Relaxed surfaces of MoTaTi (I4mm)

Miller indices refer to the conventional cell with roughly a = 3.2 Å, c = 9.9 Å. A slab's termination, or an adsorbate's site, needn't be the most stable one. Unless it was free, the lattice is the bulk crystal's, which may come from another functional.

A (001) slab (2 Mo, 2 Ta and 2 Ti atoms), relaxed in RPBE with the first 3 atoms held:
6
Lattice="3.2563 0 0 0 3.2563 0 0 0 22.8209" pbc="T T F"
Ta 0 0 6.286
Mo 1.628 1.628 7.64
Ti 0 0 9.245
Ta 1.628 1.628 11.018
Mo 0 0 12.594
Ti 1.628 1.628 14.002

A (001) slab with H added as an adsorbate (1 H, 8 Mo, 8 Ta and 8 Ti atoms), relaxed in RPBE with the first 12 atoms held:
25
Lattice="6.5125 0 0 0 6.5125 0 0 0 22.8209" pbc="T T F"
Ta 0 0 6.286
Ta 3.256 0 6.286
Ta 0 3.256 6.286
Ta 3.256 3.256 6.286
Mo 1.628 1.628 7.64
Mo 4.884 1.628 7.64
Mo 1.628 4.884 7.64
Mo 4.884 4.884 7.64
Ti 0 0 9.245
Ti 3.256 0 9.245
Ti 0 3.256 9.245
Ti 3.256 3.256 9.245
Ta 1.625 1.625 11.029
Ta 4.888 1.625 11.029
Ta 1.625 4.888 11.027
Ta 4.888 4.888 11.027
Mo 0 0.001 12.633
Mo 3.256 0.001 12.61
Mo 0 3.257 12.61
Mo 3.256 3.257 12.585
Ti 1.647 1.647 14.008
Ti 4.866 1.647 14.008
Ti 1.646 4.867 14.007
Ti 4.866 4.867 14.007
H 0 0.003 14.555

A (001) slab with H added as an adsorbate (1 H, 8 Mo, 8 Ta and 8 Ti atoms), relaxed in RPBE with the first 12 atoms held:
25
Lattice="6.5125 0 0 0 6.5125 0 0 0 22.8209" pbc="T T F"
Ti 1.628 1.628 6.269
Ti 4.884 1.628 6.269
Ti 1.628 4.884 6.269
Ti 4.884 4.884 6.269
Mo 0 0 7.677
Mo 3.256 0 7.677
Mo 0 3.256 7.677
Mo 3.256 3.256 7.677
Ta 1.628 1.628 9.245
Ta 4.884 1.628 9.245
Ta 1.628 4.884 9.245
Ta 4.884 4.884 9.245
Ti 0 0.016 11.044
Ti 3.256 0.017 11.011
Ti 0 3.24 11.044
Ti 3.256 3.24 11.011
Mo 1.626 4.884 12.601
Mo 4.887 4.884 12.601
Mo 1.619 1.628 12.655
Mo 4.894 1.628 12.655
Ta 3.256 0.038 13.947
Ta 3.256 3.218 13.947
Ta 0 3.388 14.084
Ta 0 6.381 14.084
H 0 4.884 15.397
